Relaxed structures from a DFT study of Mn on Ga's site at the prismatic stacking fault on (11-20) in GaN (P63mc)

They can include metastable forms and reference structures, such as a clean host or a free molecule. Learned potentials proposed many of the starting structures, and made any amorphous part.

A guest at one site (Ga119MnN120, charge -1, net moment 5 μB), relaxed in r2SCAN:
240
Lattice="10.3685 0 0 0 11.0286 0 -2.5921 0 24.0629" pbc="T T T"
Mn 0 0.922 0.732
N 3.233 0.921 0.732
Ga 5.19 0.919 0.732
N 8.305 0.921 0.731
N 0.638 4.596 0.731
Ga 2.589 4.597 0.732
N 5.829 4.597 0.731
Ga 7.785 4.592 0.731
Ga 0.006 6.432 0.732
N 3.231 6.439 0.732
Ga 5.184 6.432 0.732
N 8.418 6.434 0.731
N 0.68 10.001 0.732
Ga 2.589 10.102 0.732
N 5.807 10.096 0.732
Ga 7.769 10.119 0.731
Ga 2.588 1.845 2.331
N 5.806 1.845 2.337
Ga 7.769 1.836 2.315
Ga 0.008 3.671 2.333
N 3.239 3.69 2.325
Ga 5.183 3.68 2.323
N 8.415 3.68 2.329
N 0.637 7.334 2.339
N 5.825 7.348 2.326
Ga 2.587 7.356 2.324
Ga 7.78 7.355 2.322
Ga 0.007 9.186 2.313
N 3.239 9.187 2.336
Ga 5.183 9.187 2.324
N 8.415 9.188 2.325
N 0.68 1.894 2.424
Ga 0.006 0.929 3.915
N 3.238 0.916 3.929
Ga 5.183 0.917 3.916
N 8.414 0.923 3.922
N 0.636 4.61 3.937
Ga 2.585 4.598 3.912
N 5.824 4.596 3.922
Ga 7.778 4.596 3.913
Ga -0.003 6.434 3.923
N 3.231 6.436 3.921
Ga 5.183 6.432 3.914
N 8.411 6.437 3.922
N 0.636 10.107 3.922
Ga 2.588 10.113 3.912
N 5.828 10.108 3.919
Ga 7.782 10.115 3.908
N 0.635 1.833 5.541
Ga 2.584 1.838 5.505
N 5.823 1.836 5.517
Ga 7.777 1.84 5.504
Ga 0.001 3.67 5.507
N 3.228 3.678 5.512
Ga 5.181 3.672 5.504
N 8.414 3.679 5.514
N 0.636 7.356 5.521
Ga 2.589 7.357 5.505
N 5.82 7.351 5.513
Ga 7.773 7.358 5.505
Ga -0.001 9.193 5.505
N 3.229 9.194 5.515
Ga 5.182 9.19 5.503
N 8.413 9.195 5.513
Ga -0.008 0.907 7.104
N 3.227 0.927 7.107
Ga 5.177 0.909 7.093
N 8.409 0.927 7.107
N 0.634 4.589 7.108
Ga 2.584 4.606 7.091
N 5.818 4.588 7.103
Ga 7.77 4.606 7.091
Ga -0.007 6.423 7.094
N 3.226 6.441 7.103
Ga 5.177 6.422 7.091
N 8.41 6.442 7.103
N 0.634 10.102 7.109
Ga 2.585 10.122 7.093
N 5.818 10.102 7.103
Ga 7.769 10.122 7.091
N 0.644 1.834 8.696
N 5.827 1.834 8.686
Ga 2.587 1.856 8.696
Ga 7.771 1.857 8.695
Ga -0.004 3.658 8.696
N 3.235 3.681 8.685
Ga 5.18 3.658 8.694
N 8.42 3.681 8.685
N 0.643 7.347 8.687
N 5.827 7.348 8.684
Ga 2.588 7.37 8.694
Ga 7.772 7.371 8.694
Ga -0.004 9.171 8.696
N 3.235 9.195 8.686
Ga 5.179 9.172 8.693
N 8.419 9.195 8.684
Ga 0 0.933 10.249
Ga 5.185 0.933 10.244
Ga 2.593 4.581 10.243
Ga 7.777 4.581 10.243
Ga 0.001 6.447 10.245
Ga 5.185 6.448 10.243
Ga 2.593 10.095 10.244
Ga 7.777 10.095 10.243
N 3.243 0.975 10.252
N 8.427 0.975 10.251
N 0.651 4.539 10.253
N 5.835 4.539 10.25
N 3.243 6.49 10.251
N 8.427 6.49 10.25
N 0.65 10.052 10.253
N 5.835 10.052 10.25
Ga 2.593 0.932 12.098
Ga 7.776 0.933 12.096
N 0.651 0.973 12.098
N 5.834 0.975 12.094
N 3.242 4.539 12.094
N 8.427 4.539 12.093
Ga 0 4.581 12.098
Ga 5.184 4.581 12.097
Ga 2.592 6.447 12.098
Ga 7.777 6.447 12.097
N 0.65 6.49 12.096
N 5.834 6.49 12.094
Ga 0 10.093 12.099
N 3.243 10.052 12.095
Ga 5.184 10.095 12.097
N 8.426 10.052 12.094
Ga -0.006 1.856 13.648
Ga 5.178 1.856 13.646
Ga 2.586 3.658 13.647
Ga 7.77 3.658 13.646
Ga -0.006 7.37 13.648
Ga 5.178 7.37 13.647
Ga 2.586 9.172 13.648
Ga 7.77 9.171 13.646
N 3.234 1.833 13.66
N 8.418 1.833 13.657
N 0.642 3.681 13.661
N 5.826 3.681 13.66
N 3.234 7.347 13.661
N 8.418 7.347 13.659
N 0.642 9.194 13.661
N 5.826 9.195 13.66
N 0.632 0.926 15.241
Ga 2.582 0.907 15.249
N 5.815 0.927 15.239
Ga 7.766 0.907 15.244
Ga -0.01 4.606 15.25
N 3.223 4.587 15.241
Ga 5.174 4.606 15.249
N 8.408 4.587 15.239
N 0.631 6.441 15.242
Ga 2.582 6.422 15.25
N 5.815 6.441 15.241
Ga 7.767 6.421 15.248
Ga -0.01 10.12 15.249
N 3.223 10.101 15.242
Ga 5.174 10.121 15.249
N 8.407 10.101 15.239
Ga -0.006 1.84 16.836
N 3.224 1.836 16.829
Ga 5.178 1.841 16.835
N 8.409 1.836 16.82
N 0.633 3.679 16.831
Ga 2.586 3.674 16.837
N 5.817 3.679 16.83
Ga 7.771 3.673 16.834
N 3.225 7.349 16.831
N 8.409 7.349 16.828
Ga -0.006 7.355 16.837
Ga 5.178 7.355 16.837
N 0.633 9.193 16.83
Ga 2.586 9.188 16.838
N 5.816 9.193 16.83
Ga 7.771 9.187 16.835
N 0.635 0.92 18.42
Ga 2.587 0.919 18.429
N 5.817 0.92 18.419
Ga 7.771 0.917 18.417
N -1.958 4.596 18.418
Ga -0.006 4.595 18.431
N 3.226 4.594 18.423
Ga 5.18 4.596 18.43
N 0.634 6.434 18.423
Ga 2.587 6.432 18.43
N 5.818 6.435 18.423
Ga 7.772 6.433 18.428
N -1.958 10.108 18.417
Ga -0.005 10.112 18.429
N 3.226 10.108 18.423
Ga 5.18 10.111 18.43
N -1.958 1.836 19.986
Ga -0.008 1.836 20.022
N 3.231 1.839 20.01
Ga 5.185 1.837 20.022
N 0.636 3.675 20.015
Ga 2.588 3.674 20.023
N 5.822 3.677 20.013
Ga 7.777 3.672 20.019
N -1.956 7.358 20.006
Ga -0.004 7.355 20.022
N 3.228 7.354 20.014
Ga 5.181 7.356 20.021
N 0.637 9.191 20.012
Ga 2.589 9.193 20.024
N 5.82 9.192 20.013
Ga 7.775 9.196 20.021
N 0.646 0.914 21.597
Ga 2.59 0.918 21.609
N 5.822 0.922 21.604
Ga 7.782 0.93 21.611
N -1.956 4.611 21.589
Ga -0.007 4.596 21.614
N 3.232 4.597 21.604
Ga 5.186 4.595 21.613
N 0.639 6.435 21.605
Ga 2.591 6.433 21.612
N 5.819 6.435 21.604
Ga 7.773 6.434 21.603
N -1.956 10.109 21.604
Ga -0.004 10.112 21.614
N 3.236 10.109 21.607
Ga 5.19 10.114 21.618
N -1.912 1.894 23.103
Ga -0.004 1.844 23.196
N 3.214 1.845 23.19
Ga 5.176 1.835 23.211
N 0.647 3.69 23.201
Ga 2.591 3.68 23.203
N 5.823 3.68 23.197
Ga 7.784 3.671 23.193
N -1.955 7.334 23.187
N 3.233 7.348 23.2
Ga -0.006 7.356 23.202
Ga 5.188 7.354 23.204
N 0.647 9.187 23.19
Ga 2.591 9.188 23.202
N 5.823 9.188 23.201
Ga 7.783 9.186 23.213

A guest at one site (Ga119MnN120, charge -1, net moment 5 μB), relaxed in r2SCAN:
240
Lattice="10.3685 0 0 0 11.0286 0 -2.5921 0 24.0629" pbc="T T T"
Ga -0.007 0.919 0.73
N 3.224 0.918 0.725
Ga 5.177 0.919 0.732
N 8.408 0.919 0.73
N 0.632 4.596 0.73
Ga 2.585 4.596 0.731
N 5.816 4.596 0.732
Ga 7.769 4.596 0.732
Ga -0.007 6.434 0.732
N 3.224 6.434 0.73
Ga 5.177 6.434 0.733
N 8.408 6.434 0.731
N 0.632 10.11 0.73
Ga 2.585 10.109 0.73
N 5.816 10.109 0.731
Ga 7.769 10.109 0.732
N 0.632 1.838 2.318
Ga 2.585 1.838 2.315
N 5.817 1.838 2.32
Ga 7.77 1.838 2.323
Ga -0.006 3.676 2.324
N 3.224 3.677 2.319
Ga 5.178 3.676 2.325
N 8.409 3.677 2.322
N 0.632 7.352 2.322
Ga 2.586 7.352 2.323
N 5.817 7.352 2.323
Ga 7.77 7.352 2.325
Ga -0.006 9.19 2.323
N 3.225 9.189 2.318
Ga 5.178 9.19 2.324
N 8.409 9.19 2.321
Ga -0.006 0.917 3.913
N 3.226 0.918 3.895
Ga 5.179 0.917 3.913
N 8.41 0.919 3.909
N 0.633 4.594 3.911
Ga 2.587 4.597 3.915
N 5.818 4.594 3.912
Ga 7.771 4.596 3.918
Ga -0.005 6.432 3.917
N 3.226 6.434 3.91
Ga 5.179 6.432 3.918
N 8.41 6.434 3.913
N 0.633 10.107 3.91
Ga 2.587 10.109 3.914
N 5.818 10.107 3.911
Ga 7.771 10.109 3.916
N 0.633 1.835 5.497
Ga 2.587 1.84 5.487
N 5.822 1.835 5.498
Ga 7.774 1.839 5.507
Ga -0.003 3.672 5.509
N 3.227 3.679 5.5
Ga 5.181 3.672 5.51
N 8.411 3.679 5.505
N 0.635 7.348 5.505
N 5.819 7.348 5.506
Ga 2.589 7.353 5.509
Ga 7.773 7.354 5.511
Ga -0.003 9.187 5.51
N 3.227 9.189 5.497
Ga 5.18 9.187 5.51
N 8.412 9.192 5.503
N 3.231 0.921 7.048
Ga -0.002 0.905 7.094
Ga 5.178 0.907 7.091
N 8.416 0.924 7.087
N 0.637 4.586 7.094
Ga 2.589 4.603 7.097
N 5.821 4.586 7.096
Ga 7.771 4.605 7.099
Ga -0.004 6.421 7.099
N 3.228 6.436 7.093
Ga 5.178 6.42 7.098
N 8.413 6.439 7.096
N 0.639 10.099 7.091
Ga 2.592 10.116 7.096
N 5.821 10.099 7.093
Ga 7.771 10.119 7.097
N 0.65 1.832 8.668
Ga 2.603 1.837 8.662
N 5.843 1.837 8.661
Ga 7.778 1.855 8.69
Ga 0.006 3.652 8.698
N 3.24 3.676 8.675
Ga 5.184 3.651 8.699
N 8.429 3.682 8.679
N 0.649 7.343 8.679
N 5.833 7.345 8.679
Ga 2.595 7.37 8.7
Ga 7.777 7.372 8.699
Ga 0.008 9.174 8.701
N 3.235 9.184 8.669
Ga 5.175 9.173 8.702
N 8.431 9.19 8.671
N 3.29 0.924 10.131
Ga 5.193 0.918 10.228
N 8.423 0.97 10.234
N 0.66 4.537 10.249
N 5.844 4.538 10.249
Ga 7.787 4.577 10.248
Ga 0.012 6.446 10.248
Ga 5.191 6.447 10.247
N 3.25 6.473 10.243
N 8.436 6.487 10.247
N 5.862 10.045 10.237
N 0.654 10.056 10.243
Ga 7.791 10.093 10.241
Ga 0.005 0.942 10.251
Ga 2.604 4.563 10.255
Ga 2.602 10.113 10.26
N 3.29 9.946 12.046
Ga 7.788 0.931 12.097
N 0.566 0.979 12.09
Mn 2.635 1.043 12.074
N 5.842 0.974 12.092
N 3.251 4.546 12.106
N 8.44 4.541 12.095
Ga 0.016 4.577 12.103
Ga 5.192 4.579 12.103
Ga 7.786 6.449 12.099
N 0.662 6.489 12.094
Ga 2.608 6.458 12.099
N 5.844 6.492 12.095
N 8.426 10.044 12.089
Ga 0.007 10.124 12.102
Ga 5.187 10.079 12.084
Ga -0.005 1.857 13.64
Ga 7.778 3.659 13.649
Ga 0.007 7.38 13.642
Ga 5.18 7.379 13.645
Ga 2.601 9.189 13.617
Ga 7.777 9.173 13.643
N 8.41 1.838 13.675
Ga 5.182 1.858 13.656
N 0.65 3.687 13.672
Ga 2.603 3.656 13.67
N 5.842 3.692 13.666
N 3.238 7.344 13.676
N 8.429 7.347 13.663
N 0.651 9.2 13.661
N 5.84 9.196 13.669
N 3.281 1.891 13.788
Ga -0.001 4.611 15.249
Ga 5.176 4.61 15.246
N 0.635 6.448 15.249
N 5.824 6.445 15.247
Ga 7.773 6.425 15.246
Ga 0.004 10.127 15.241
N 3.229 10.103 15.244
Ga 5.178 10.125 15.242
N 8.42 10.101 15.246
N 0.636 0.932 15.252
Ga 2.594 0.92 15.259
N 5.832 0.922 15.26
Ga 7.774 0.907 15.251
N 3.229 4.613 15.27
N 8.416 4.592 15.25
Ga 2.587 6.434 15.255
Ga 0 1.843 16.834
Ga 5.177 1.84 16.834
N 8.415 1.838 16.844
N 0.638 3.682 16.841
Ga 2.594 3.674 16.838
N 5.82 3.68 16.838
Ga 7.773 3.674 16.833
Ga -0.003 7.361 16.833
N 3.229 7.359 16.848
Ga 5.182 7.359 16.832
N 8.412 7.353 16.839
N 0.637 9.197 16.839
Ga 2.592 9.196 16.829
N 5.821 9.196 16.84
Ga 7.774 9.192 16.83
N 3.227 1.837 16.875
N 0.633 0.922 18.436
Ga 2.587 0.92 18.441
N 5.82 0.922 18.436
Ga 7.772 0.92 18.426
N -1.958 4.596 18.431
Ga -0.003 4.598 18.425
N 3.227 4.599 18.439
Ga 5.179 4.597 18.425
N 0.634 6.437 18.431
Ga 2.588 6.436 18.428
N 5.819 6.436 18.431
Ga 7.772 6.434 18.424
N -1.958 10.11 18.431
Ga -0.004 10.113 18.424
N 3.227 10.11 18.435
Ga 5.18 10.113 18.425
N -1.959 1.84 20.024
Ga -0.007 1.84 20.019
N 3.226 1.841 20.036
Ga 5.178 1.839 20.019
N 0.633 3.678 20.023
Ga 2.587 3.678 20.021
N 5.818 3.678 20.023
Ga 7.771 3.678 20.017
N -1.959 7.354 20.022
Ga -0.006 7.354 20.017
N 3.225 7.354 20.026
Ga 5.179 7.354 20.017
N 0.633 9.192 20.022
Ga 2.587 9.191 20.018
N 5.817 9.192 20.022
Ga 7.77 9.192 20.016
N 0.632 0.92 21.613
Ga 2.585 0.92 21.616
N 5.817 0.919 21.615
Ga 7.769 0.92 21.61
N -1.96 4.597 21.613
Ga -0.007 4.597 21.61
N 3.224 4.597 21.617
Ga 5.178 4.596 21.61
N 0.632 6.435 21.612
Ga 2.586 6.434 21.611
N 5.817 6.434 21.613
Ga 7.77 6.435 21.609
N -1.96 10.11 21.612
Ga -0.007 10.11 21.609
N 3.224 10.11 21.615
Ga 5.178 10.11 21.61
N -1.961 1.839 23.203
Ga -0.008 1.839 23.2
N 3.224 1.839 23.207
Ga 5.177 1.839 23.203
N 0.632 3.677 23.203
Ga 2.585 3.677 23.204
N 5.816 3.677 23.204
Ga 7.769 3.677 23.202
N -1.961 7.353 23.203
Ga -0.007 7.353 23.202
N 3.224 7.353 23.205
Ga 5.177 7.353 23.202
N 0.632 9.191 23.202
Ga 2.585 9.191 23.203
N 5.816 9.191 23.203
Ga 7.769 9.191 23.201

A guest at one site (Ga119MnN120, charge -1, net moment 5 μB), relaxed in r2SCAN:
240
Lattice="10.3685 0 0 0 11.0286 0 -2.5921 0 24.0629" pbc="T T T"
Ga -0.006 0.921 0.73
N 3.225 0.921 0.731
Ga 5.178 0.92 0.732
N 8.409 0.92 0.732
N 0.632 4.597 0.731
Ga 2.586 4.597 0.729
N 5.817 4.597 0.735
Ga 7.77 4.597 0.731
Ga -0.006 6.435 0.729
N 3.225 6.435 0.73
Ga 5.178 6.435 0.732
N 8.409 6.435 0.731
N 0.632 10.111 0.73
Ga 2.586 10.112 0.729
N 5.817 10.111 0.732
Ga 7.77 10.111 0.73
N 0.632 1.84 2.322
Ga 2.586 1.841 2.322
N 5.817 1.84 2.323
Ga 7.77 1.84 2.323
Ga -0.006 3.678 2.322
N 3.225 3.678 2.32
Ga 5.178 3.678 2.324
N 8.409 3.678 2.322
N 0.632 7.355 2.32
Ga 2.586 7.356 2.32
N 5.817 7.355 2.322
Ga 7.77 7.355 2.322
Ga -0.006 9.193 2.321
N 3.225 9.193 2.32
Ga 5.178 9.192 2.323
N 8.409 9.193 2.322
Ga -0.006 0.921 3.915
N 3.225 0.923 3.911
Ga 5.178 0.921 3.916
N 8.409 0.923 3.913
N 0.633 4.597 3.91
Ga 2.586 4.6 3.911
N 5.818 4.597 3.911
Ga 7.771 4.599 3.914
Ga -0.006 6.435 3.914
N 3.225 6.438 3.908
Ga 5.179 6.435 3.915
N 8.409 6.437 3.912
N 0.633 10.111 3.91
Ga 2.586 10.114 3.912
N 5.817 10.111 3.911
Ga 7.771 10.113 3.914
N 0.634 1.839 5.504
Ga 2.588 1.846 5.506
N 5.819 1.838 5.504
Ga 7.772 1.844 5.508
Ga -0.005 3.677 5.506
N 3.227 3.683 5.496
Ga 5.18 3.677 5.506
N 8.411 3.682 5.502
N 0.634 7.353 5.501
Ga 2.588 7.359 5.503
N 5.818 7.353 5.503
Ga 7.771 7.358 5.507
Ga -0.005 9.191 5.506
N 3.226 9.198 5.499
Ga 5.179 9.191 5.507
N 8.41 9.196 5.503
Ga -0.006 0.913 7.097
N 3.228 0.934 7.091
Ga 5.178 0.912 7.096
N 8.412 0.931 7.095
N 0.636 4.591 7.09
Ga 2.587 4.611 7.087
N 5.821 4.591 7.089
Ga 7.771 4.609 7.094
Ga -0.007 6.425 7.094
N 3.228 6.445 7.084
Ga 5.178 6.425 7.096
N 8.411 6.444 7.092
N 0.634 10.107 7.091
Ga 2.586 10.13 7.088
N 5.82 10.106 7.091
Ga 7.77 10.125 7.094
N 0.649 1.835 8.678
N 5.832 1.836 8.678
Ga 2.594 1.859 8.7
Ga 7.777 1.86 8.7
Ga 0.003 3.663 8.697
N 3.242 3.682 8.657
Ga 5.185 3.663 8.695
N 8.427 3.683 8.672
N 0.645 7.353 8.669
Ga 2.59 7.385 8.683
N 5.833 7.351 8.674
Ga 7.776 7.374 8.697
Ga -0.002 9.175 8.693
N 3.24 9.208 8.66
Ga 5.183 9.173 8.693
N 8.423 9.199 8.672
Ga 5.191 0.934 10.247
N 3.249 0.967 10.243
N 8.438 0.973 10.244
N 0.661 4.548 10.237
Ga 2.615 4.595 10.225
N 5.851 4.552 10.23
Ga 7.783 4.591 10.238
Ga 0.017 6.451 10.247
N 3.245 6.526 10.226
Ga 5.18 6.453 10.247
N 8.442 6.499 10.242
N 0.657 10.052 10.241
Ga 2.6 10.086 10.241
N 5.844 10.052 10.24
Ga 7.784 10.094 10.244
Ga 0.013 0.934 10.25
N 3.281 4.541 12.017
Ga 2.606 0.923 12.107
Ga 7.784 0.927 12.098
N 0.657 0.963 12.094
N 5.851 0.97 12.085
N 8.418 4.544 12.079
Ga 0.003 4.577 12.098
Ga 5.187 4.572 12.091
Ga 2.614 6.41 12.105
Ga 7.783 6.447 12.096
N 0.664 6.488 12.09
N 5.846 6.497 12.087
N 3.251 10.017 12.072
N 8.437 10.045 12.088
Ga 0.012 10.091 12.099
Ga 5.188 10.092 12.095
Ga 5.185 1.848 13.646
Ga -0.004 1.862 13.646
Ga 7.787 3.657 13.645
Ga 0.011 7.362 13.646
Ga 5.184 7.367 13.645
Ga 2.6 9.16 13.643
Ga 7.779 9.167 13.644
N 3.287 1.718 13.662
N 8.412 1.819 13.661
Mn 2.581 3.646 13.675
N 0.534 3.681 13.664
N 5.839 3.68 13.664
N 3.243 7.336 13.667
N 8.433 7.345 13.66
N 0.653 9.191 13.661
N 5.835 9.196 13.66
N 0.64 0.92 15.245
Ga 2.598 0.899 15.238
Ga 7.775 0.902 15.249
Ga -0.011 4.603 15.242
Ga 7.775 6.424 15.248
N 5.833 6.454 15.245
Ga 0.003 10.119 15.246
Ga 5.177 10.121 15.247
N 8.419 10.095 15.244
N 5.833 0.92 15.255
Ga 5.182 4.612 15.258
N 8.399 4.592 15.257
N 0.64 6.443 15.251
Ga 2.598 6.416 15.265
N 3.23 10.078 15.254
N 3.277 4.645 15.351
Ga 0.008 1.843 16.828
N 3.231 1.831 16.841
Ga 5.183 1.841 16.832
N 8.422 1.832 16.838
N 0.639 3.68 16.842
Ga 2.6 3.681 16.838
N 5.832 3.672 16.849
Ga 7.777 3.671 16.837
Ga 0.003 7.354 16.834
Ga 5.18 7.355 16.832
N 8.418 7.351 16.841
N 0.637 9.194 16.841
Ga 2.591 9.188 16.843
N 5.825 9.194 16.84
Ga 7.777 9.186 16.833
N 3.23 7.365 16.859
N 0.638 0.921 18.433
Ga 2.592 0.922 18.426
N 5.823 0.92 18.434
Ga 7.775 0.919 18.423
N -1.952 4.594 18.436
Ga 0.002 4.594 18.425
Ga 5.178 4.593 18.425
N 0.639 6.434 18.434
Ga 2.595 6.427 18.429
N 5.822 6.433 18.431
Ga 7.774 6.43 18.424
N -1.955 10.109 18.431
Ga -0.002 10.113 18.425
N 3.23 10.114 18.439
Ga 5.182 10.112 18.425
N 3.228 4.591 18.462
N -1.956 1.838 20.023
Ga -0.003 1.839 20.016
N 3.228 1.838 20.029
Ga 5.181 1.839 20.017
N 0.634 3.676 20.028
Ga 2.588 3.675 20.031
N 5.821 3.676 20.027
Ga 7.773 3.676 20.018
N -1.956 7.352 20.022
Ga -0.002 7.352 20.016
N 3.228 7.354 20.029
Ga 5.18 7.352 20.015
N 0.635 9.191 20.023
Ga 2.59 9.191 20.018
N 5.82 9.19 20.023
Ga 7.773 9.19 20.015
N 0.634 0.919 21.614
Ga 2.588 0.918 21.611
N 5.819 0.919 21.615
Ga 7.772 0.92 21.608
N -1.958 4.596 21.615
Ga -0.005 4.596 21.61
N 3.227 4.597 21.626
Ga 5.179 4.596 21.61
N 0.634 6.434 21.614
Ga 2.588 6.434 21.612
N 5.819 6.434 21.614
Ga 7.772 6.434 21.608
N -1.958 10.11 21.612
Ga -0.005 10.11 21.608
N 3.227 10.11 21.616
Ga 5.18 10.11 21.608
N -1.959 1.839 23.204
Ga -0.006 1.839 23.2
N 3.225 1.839 23.207
Ga 5.179 1.839 23.201
N 0.633 3.677 23.205
Ga 2.586 3.677 23.207
N 5.818 3.677 23.206
Ga 7.77 3.677 23.201
N -1.959 7.354 23.203
Ga -0.006 7.354 23.2
N 3.225 7.354 23.207
Ga 5.179 7.353 23.201
N 0.633 9.192 23.204
Ga 2.587 9.191 23.202
N 5.818 9.191 23.204
Ga 7.771 9.192 23.2

A guest at one site (Ga119MnN120, charge -1, net moment 5 μB), relaxed in r2SCAN:
240
Lattice="10.3685 0 0 0 11.0286 0 -2.5921 0 24.0629" pbc="T T T"
Ga -0.006 0.919 0.73
N 3.224 0.919 0.734
Ga 5.178 0.919 0.735
N 8.409 0.919 0.734
N 0.632 4.596 0.733
Ga 2.586 4.595 0.729
N 5.817 4.596 0.736
Ga 7.77 4.595 0.73
Ga -0.006 6.433 0.729
N 3.225 6.433 0.732
Ga 5.178 6.433 0.731
N 8.409 6.433 0.733
N 0.632 10.11 0.732
Ga 2.586 10.11 0.729
N 5.817 10.109 0.735
Ga 7.77 10.11 0.73
N 0.632 1.838 2.324
Ga 2.585 1.838 2.321
N 5.817 1.838 2.328
Ga 7.77 1.838 2.323
Ga -0.007 3.676 2.322
N 3.224 3.676 2.323
Ga 5.178 3.676 2.324
N 8.408 3.676 2.324
N 0.632 7.352 2.323
Ga 2.585 7.353 2.321
N 5.816 7.352 2.325
Ga 7.77 7.352 2.322
Ga -0.007 9.19 2.321
N 3.224 9.19 2.323
Ga 5.178 9.19 2.323
N 8.408 9.19 2.324
Ga -0.007 0.918 3.914
N 3.224 0.92 3.912
Ga 5.177 0.917 3.916
N 8.408 0.92 3.914
N 0.632 4.594 3.913
Ga 2.585 4.596 3.914
N 5.816 4.594 3.915
Ga 7.77 4.596 3.915
Ga -0.007 6.432 3.914
N 3.224 6.434 3.912
Ga 5.177 6.432 3.915
N 8.408 6.434 3.913
N 0.632 10.108 3.913
Ga 2.585 10.11 3.913
N 5.816 10.108 3.914
Ga 7.77 10.11 3.915
N 0.632 1.835 5.505
Ga 2.586 1.841 5.504
N 5.817 1.835 5.506
Ga 7.77 1.84 5.507
Ga -0.006 3.673 5.507
N 3.224 3.679 5.504
Ga 5.178 3.673 5.508
N 8.409 3.679 5.506
N 0.632 7.349 5.505
N 5.817 7.349 5.506
Ga 2.586 7.355 5.505
Ga 7.77 7.355 5.507
Ga -0.006 9.188 5.507
N 3.224 9.192 5.503
Ga 5.178 9.187 5.507
N 8.409 9.193 5.506
Ga -0.008 0.908 7.095
N 3.226 0.927 7.087
Ga 5.176 0.907 7.096
N 8.41 0.927 7.094
N 0.633 4.586 7.095
Ga 2.584 4.605 7.095
N 5.817 4.586 7.096
Ga 7.768 4.605 7.096
Ga -0.008 6.421 7.094
N 3.225 6.439 7.09
Ga 5.176 6.42 7.095
N 8.409 6.44 7.094
N 0.634 10.102 7.094
Ga 2.585 10.121 7.093
N 5.818 10.101 7.094
Ga 7.769 10.121 7.096
N 0.646 1.833 8.675
N 5.831 1.832 8.676
Ga 2.591 1.852 8.692
Ga 7.774 1.855 8.697
Ga -0.002 3.657 8.698
N 3.237 3.68 8.676
Ga 5.182 3.656 8.699
N 8.422 3.681 8.678
N 0.644 7.347 8.674
N 5.83 7.346 8.674
Ga 2.589 7.372 8.689
Ga 7.774 7.371 8.695
Ga -0.002 9.172 8.697
N 3.238 9.193 8.67
Ga 5.181 9.17 8.696
N 8.423 9.194 8.675
Ga 0.009 0.931 10.246
Ga 5.189 0.928 10.245
N 3.25 0.958 10.223
N 8.436 0.971 10.239
N 0.656 4.542 10.242
N 5.839 4.54 10.245
Ga 2.6 4.584 10.245
Ga 7.781 4.581 10.247
Ga 0.005 6.449 10.244
Ga 5.188 6.45 10.246
N 3.248 6.496 10.233
N 8.431 6.49 10.242
N 5.843 10.047 10.241
N 0.658 10.05 10.243
Ga 2.6 10.09 10.245
Ga 7.784 10.092 10.248
Ga 2.605 0.943 12.091
Ga 7.786 0.931 12.095
N 0.655 0.978 12.085
N 5.853 0.969 12.081
N 8.436 4.543 12.088
Ga 0.01 4.583 12.1
N 3.246 4.566 12.083
Ga 5.184 4.586 12.103
Ga 7.784 6.449 12.099
N 0.654 6.494 12.085
Ga 2.598 6.453 12.091
N 5.843 6.494 12.087
N 3.249 10.045 12.084
Ga 0.016 10.1 12.104
Ga 5.189 10.095 12.1
N 8.441 10.05 12.088
N 8.411 1.841 13.647
N 3.282 1.885 13.557
Ga 5.185 1.861 13.634
Ga 2.601 3.653 13.636
Ga 7.778 3.661 13.645
N 3.241 7.333 13.648
Ga 0.006 7.375 13.647
Ga 5.181 7.376 13.645
N 5.843 9.192 13.649
Ga 7.779 9.171 13.644
Ga -0.005 1.853 13.653
N 0.65 3.684 13.655
N 5.841 3.693 13.658
N 8.429 7.345 13.658
N 0.651 9.194 13.66
Ga 2.603 9.17 13.657
N 0.529 0.931 15.242
Mn 2.59 0.912 15.247
N 5.825 0.93 15.242
Ga 7.78 0.909 15.248
Ga 0.006 4.604 15.247
N 3.231 4.587 15.243
Ga 5.179 4.608 15.247
N 8.421 4.589 15.242
N 0.642 6.442 15.242
Ga 2.596 6.421 15.248
N 5.824 6.447 15.242
Ga 7.775 6.421 15.247
N 3.273 9.995 15.242
Ga -0.008 10.132 15.248
Ga 5.179 10.115 15.248
N 8.401 10.09 15.242
Ga -0.007 1.84 16.826
Ga 5.182 1.848 16.841
N 8.399 1.843 16.847
N 0.639 3.684 16.839
Ga 2.601 3.67 16.845
N 5.832 3.694 16.835
Ga 7.777 3.678 16.834
N 3.23 7.331 16.849
N 8.419 7.346 16.836
Ga 0.005 7.358 16.832
Ga 5.18 7.359 16.835
N 0.64 9.191 16.835
Ga 2.601 9.185 16.823
N 5.832 9.19 16.846
Ga 7.777 9.186 16.835
N 3.272 1.892 16.933
N 0.638 0.924 18.433
Ga 2.599 0.93 18.426
N 5.831 0.916 18.44
Ga 7.775 0.918 18.428
N -1.952 4.597 18.433
Ga 0.002 4.597 18.424
N 3.229 4.611 18.449
Ga 5.178 4.598 18.423
N 0.636 6.437 18.433
Ga 2.59 6.434 18.435
N 5.824 6.437 18.432
Ga 7.776 6.433 18.425
N -1.948 10.108 18.431
Ga 0.007 10.115 18.42
N 3.23 10.108 18.434
Ga 5.181 10.113 18.424
N -1.953 1.839 20.027
Ga 0.001 1.838 20.015
Ga 5.177 1.836 20.016
N 0.638 3.677 20.024
Ga 2.594 3.673 20.019
N 5.821 3.676 20.022
Ga 7.774 3.675 20.015
N -1.956 7.354 20.023
Ga -0.002 7.356 20.016
N 3.229 7.359 20.031
Ga 5.182 7.355 20.016
N 0.637 9.193 20.023
Ga 2.591 9.196 20.016
N 5.822 9.192 20.025
Ga 7.775 9.193 20.014
N 3.228 1.836 20.051
N 0.634 0.919 21.618
Ga 2.588 0.919 21.62
N 5.821 0.92 21.618
Ga 7.773 0.92 21.609
N -1.957 4.596 21.614
Ga -0.003 4.596 21.607
N 3.227 4.597 21.62
Ga 5.18 4.595 21.607
N 0.635 6.434 21.614
Ga 2.589 6.434 21.61
N 5.819 6.433 21.614
Ga 7.772 6.434 21.607
N -1.957 10.11 21.614
Ga -0.004 10.111 21.607
N 3.227 10.11 21.62
Ga 5.181 10.111 21.609
N -1.959 1.839 23.207
Ga -0.006 1.839 23.201
N 3.226 1.839 23.216
Ga 5.179 1.838 23.202
N 0.633 3.677 23.205
Ga 2.588 3.677 23.203
N 5.818 3.677 23.205
Ga 7.771 3.677 23.2
N -1.959 7.353 23.205
Ga -0.005 7.353 23.2
N 3.226 7.353 23.208
Ga 5.179 7.352 23.2
N 0.633 9.19 23.205
Ga 2.587 9.19 23.202
N 5.818 9.19 23.206
Ga 7.771 9.191 23.199
